Relaxed structures from a DFT study of CH2NH2 adsorbed on Al-terminated Al3Ti(110)

They can include metastable forms and reference structures, such as a clean host or a free molecule. Learned potentials proposed many of the starting structures, and made any amorphous part.

A slab (Al66CH4NTi18), relaxed in rev-vdW-DF2 with the first 48 atoms held:
90
Lattice="10.842 0 0 -2.7105 12.9145 0 0 0 25" pbc="T T F"
Al 1.355 2.152 6
Al 4.066 2.152 6
Al 6.776 2.152 6
Al 9.487 2.152 6
Al -1.355 6.457 6
Al 1.355 6.457 6
Al 4.066 6.457 6
Al 6.776 6.457 6
Al -1.355 10.762 6
Al 1.355 10.762 6
Al 4.066 10.762 6
Al 6.776 10.762 6
Al 0 0 7.355
Ti 2.711 0 7.355
Al 5.421 0 7.355
Ti 8.132 0 7.355
Ti 0 4.305 7.355
Al 2.71 4.305 7.355
Ti 5.421 4.305 7.355
Al 8.132 4.305 7.355
Al 0 8.61 7.355
Ti 2.711 8.61 7.355
Al 5.421 8.61 7.355
Ti 8.131 8.61 7.355
Al 1.355 2.152 8.71
Al 4.066 2.152 8.71
Al 6.776 2.152 8.71
Al 9.487 2.152 8.71
Al -1.355 6.457 8.71
Al 1.355 6.457 8.71
Al 4.066 6.457 8.71
Al 6.776 6.457 8.71
Al -1.355 10.762 8.71
Al 1.355 10.762 8.71
Al 4.066 10.762 8.71
Al 6.776 10.762 8.71
Ti 0 0 10.066
Al 2.711 0 10.066
Ti 5.421 0 10.066
Al 8.132 0 10.066
Al 0 4.305 10.066
Ti 2.71 4.305 10.066
Al 5.421 4.305 10.066
Ti 8.132 4.305 10.066
Ti 0 8.61 10.066
Al 2.711 8.61 10.066
Ti 5.421 8.61 10.066
Al 8.131 8.61 10.066
Al 6.772 2.149 11.408
Al 1.354 2.154 11.407
Al 4.066 2.15 11.407
Al 9.487 2.154 11.41
Al -1.355 6.459 11.397
Al 1.355 6.463 11.446
Al 4.07 6.461 11.388
Al 6.777 6.458 11.394
Al -1.352 10.758 11.408
Al 1.359 10.762 11.404
Al 4.067 10.766 11.406
Al 6.782 10.765 11.407
Ti -0.005 4.295 12.739
Ti 8.132 0.003 12.787
Ti 5.42 4.303 12.77
Ti 2.732 8.619 12.756
Ti 8.128 8.607 12.773
Ti 0.002 12.905 12.788
Al 0.009 8.545 12.945
Al 5.427 8.626 12.945
Al 0.002 0.003 12.97
Al 2.701 4.329 12.986
Al 8.133 4.312 12.964
Al 2.712 12.91 12.966
Al 4.09 6.478 14.027
Al 6.75 6.472 14.03
Al 1.351 2.167 14.059
Al 4.064 2.152 14.059
Al 6.775 2.152 14.062
Al 9.492 2.168 14.062
Al 9.424 6.459 14.125
Al -1.352 10.747 14.057
Al 1.361 10.735 14.052
Al 4.069 10.756 14.058
Al 6.783 10.758 14.059
Al 1.424 6.478 14.222
N -0.813 6.17 16.045
C 0.626 6.633 16.103
H -0.843 5.147 16.156
H 0.613 7.703 16.36
H 9.453 6.569 16.798
H 1.167 6.097 16.898

A slab (Al66CH4NTi18), relaxed in rev-vdW-DF2 with the first 48 atoms held:
90
Lattice="10.842 0 0 -2.7105 12.9145 0 0 0 25" pbc="T T F"
Al 1.355 2.152 6
Al 4.066 2.152 6
Al 6.776 2.152 6
Al 9.487 2.152 6
Al -1.355 6.457 6
Al 1.355 6.457 6
Al 4.066 6.457 6
Al 6.776 6.457 6
Al -1.355 10.762 6
Al 1.355 10.762 6
Al 4.066 10.762 6
Al 6.776 10.762 6
Al 0 0 7.355
Ti 2.711 0 7.355
Al 5.421 0 7.355
Ti 8.132 0 7.355
Ti 0 4.305 7.355
Al 2.71 4.305 7.355
Ti 5.421 4.305 7.355
Al 8.132 4.305 7.355
Al 0 8.61 7.355
Ti 2.711 8.61 7.355
Al 5.421 8.61 7.355
Ti 8.131 8.61 7.355
Al 1.355 2.152 8.71
Al 4.066 2.152 8.71
Al 6.776 2.152 8.71
Al 9.487 2.152 8.71
Al -1.355 6.457 8.71
Al 1.355 6.457 8.71
Al 4.066 6.457 8.71
Al 6.776 6.457 8.71
Al -1.355 10.762 8.71
Al 1.355 10.762 8.71
Al 4.066 10.762 8.71
Al 6.776 10.762 8.71
Ti 0 0 10.066
Al 2.711 0 10.066
Ti 5.421 0 10.066
Al 8.132 0 10.066
Al 0 4.305 10.066
Ti 2.71 4.305 10.066
Al 5.421 4.305 10.066
Ti 8.132 4.305 10.066
Ti 0 8.61 10.066
Al 2.711 8.61 10.066
Ti 5.421 8.61 10.066
Al 8.131 8.61 10.066
Al 6.775 2.149 11.406
Al 1.356 2.157 11.405
Al 4.064 2.151 11.407
Al 9.483 2.155 11.407
Al -1.354 6.457 11.406
Al 1.359 6.459 11.408
Al 4.068 6.459 11.409
Al 6.781 6.452 11.409
Al -1.357 10.764 11.387
Al 1.355 10.762 11.447
Al 4.066 10.77 11.396
Al 6.778 10.763 11.394
Ti 2.721 8.602 12.746
Ti 2.692 0.006 12.757
Ti 8.141 0.001 12.764
Ti 0 4.308 12.786
Ti 5.422 4.291 12.788
Ti 8.134 8.607 12.77
Al -0.002 0.016 12.944
Al 2.706 12.847 12.935
Al 2.712 4.303 12.968
Al 8.132 4.3 12.965
Al 0.013 8.634 12.978
Al 5.423 8.608 12.985
Al -1.381 10.779 14.025
Al 6.799 10.777 14.03
Al 1.356 2.147 14.058
Al 4.062 2.127 14.057
Al 6.776 2.13 14.053
Al 9.485 2.147 14.059
Al -1.353 6.458 14.057
Al 1.363 6.474 14.058
Al 4.064 6.461 14.062
Al 6.778 6.451 14.064
Al 4.124 10.749 14.124
Al 1.286 10.793 14.225
N 3.526 11.038 16.049
C 2.055 10.691 16.121
H 3.65 12.049 16.19
H 1.982 9.642 16.445
H 4.08 10.578 16.783
H 1.558 11.319 16.878
